Relaxed point defects in Ba3N3B (P4/mmm)

Each is one defect in a periodic cell, named by the atoms that it adds and removes. Nearby atoms may have rearranged, and its site needn't be the most stable one. Unless it was free, the lattice is the bulk crystal's, which may come from another functional.

One N vacancy (B9Ba27N26), relaxed in r2SCAN:
62
Lattice="4.1272 4.1272 -8.6699 0 12.3817 0 16.5089 12.3817 -8.6699" pbc="T T T"
Ba 18.553 26.803 -14.857
Ba 18.577 18.571 -14.815
Ba 18.555 22.701 -14.798
N 16.505 16.499 -14.362
N 16.494 20.635 -14.36
N 16.504 24.76 -14.369
B 12.389 16.51 -13.004
B 16.526 16.492 -13.008
B 16.501 20.635 -13.006
B 16.53 24.78 -13.016
N 16.543 16.486 -11.653
N 16.507 20.633 -11.652
N 16.558 24.804 -11.662
N 12.386 12.385 -11.64
N 12.396 16.51 -11.65
N 12.385 20.646 -11.648
Ba 10.338 10.342 -11.152
Ba 10.335 14.444 -11.212
Ba 14.456 14.444 -11.163
Ba 10.314 18.574 -11.194
Ba 14.428 18.586 -11.196
Ba 14.441 22.695 -11.232
Ba 8.354 8.359 -8.671
N 6.176 10.299 -8.679
Ba 8.248 12.39 -8.66
Ba 12.397 12.393 -8.667
N 14.429 14.42 -8.654
N 6.206 14.465 -8.661
N 10.262 14.488 -8.676
Ba 8.353 16.394 -8.668
Ba 12.382 16.509 -8.67
Ba 16.411 16.623 -8.672
N 14.501 18.529 -8.664
N 10.334 18.597 -8.685
Ba 12.366 20.624 -8.673
N 14.485 22.779 -8.712
Ba 16.409 24.659 -8.668
N 10.278 10.239 -8.628
Ba 6.187 10.315 -6.165
Ba 10.307 18.574 -6.176
Ba 6.177 6.175 -6.098
Ba 10.323 10.323 -6.108
Ba 6.187 14.437 -6.144
Ba 10.336 14.432 -6.144
N 4.151 4.148 -5.69
N 4.157 8.225 -5.686
N 8.206 8.213 -5.677
N 4.105 12.372 -5.693
N 8.257 12.384 -5.688
N 8.22 16.532 -5.687
B 4.127 4.127 -4.335
B 4.151 8.243 -4.331
B 8.234 8.237 -4.324
B 4.103 12.393 -4.339
B 8.237 16.525 -4.332
N 4.104 4.107 -2.98
N 4.15 8.264 -2.977
N 4.097 12.411 -2.984
Ba 2.078 2.079 -2.572
Ba 2.067 6.199 -2.525
Ba 2.067 10.321 -2.505
Ba 0.007 8.246 -0.009
